Computed properties of Ca4Se2BrCl3 (Cm)

This crystal was derived from Sr2TeBr2 (P-3m1; itself a constructed crystal) by replacing 75% of the Br by Cl in an ordered pattern, then replacing Te by Se, then replacing Sr by Ca.

Our DFT code relaxed the cell in r2SCAN, with our DFT code's soft PAW datasets, plane waves to 500 eV, Gaussian smearing of 0.02 eV. That geometry also served for G0W0@r2SCAN (VASP).

Computing times, on virtual CPUs of a shared AMD EPYC server
Method | k-points | One run
r2SCAN (our DFT code) | 6×4×6 | 2.7 min on 1 CPU
r2SCAN+SOC (our DFT code) | 6×4×6 | 3.6 min on 6 CPUs
HISS (our DFT code) | 3×2×3 | 1.7 min on 1 CPU
HSE06 (VASP) | 3×2×3 | not given
G0W0@r2SCAN (VASP) | 3×2×3 | not given
evGW0@r2SCAN (VASP) | 3×2×3 | not given
One run is the wall time to compute the 10-atom cell from scratch, at fixed geometry with those k-points, plus any analysis of its bands, orbitals and charges, which differs between methods.

The G0W0@r2SCAN gap is rough, as its basis and k-mesh aren't fully converged. The formation energy's elemental references include the Br2 molecule.

data_Ca4Se2BrCl3
_symmetry_space_group_name_H-M 'Cm'
_symmetry_Int_Tables_number 8
_cell_length_a 20.231
_cell_length_b 4.178
_cell_length_c 7.236
_cell_angle_alpha 90
_cell_angle_beta 110.94
_cell_angle_gamma 90
loop_
_atom_site_label
_atom_site_fract_x
_atom_site_fract_y
_atom_site_fract_z
Cl1 0.3363 0 0.6683
Cl2 0.8365 0 0.1713
Cl3 0.6621 0 0.3278
Br1 0.1735 0 0.8411
Ca1 0.0907 0 0.4208
Ca2 0.5893 0 0.9257
Ca3 0.9075 0 0.5737
Ca4 0.4064 0 0.0736
Se1 0.9983 0 0.9985
Se2 0.4995 0 0.4993

Method | Band gap (eV) | Formation energy (eV/atom) | Volume per atom (Å³) | Mean static permittivity
r2SCAN | 3.74 | −2.518 | 28.56 | 6.6
G0W0@r2SCAN | 5.72 | n/a | n/a | n/a

In r2SCAN the gap is nearly direct; the valence edge is mainly Se p; the conduction edge is mainly Ca d. The self-consistent evGW0@r2SCAN in the program VASP gives a band gap of 5.95 eV. The machine-learned potential PET-OMAD-S+D3(BJ) disagrees on the volume per atom, giving 25.51 Å³.

At 0 K, r2SCAN finds no imaginary vibration at the zone centre.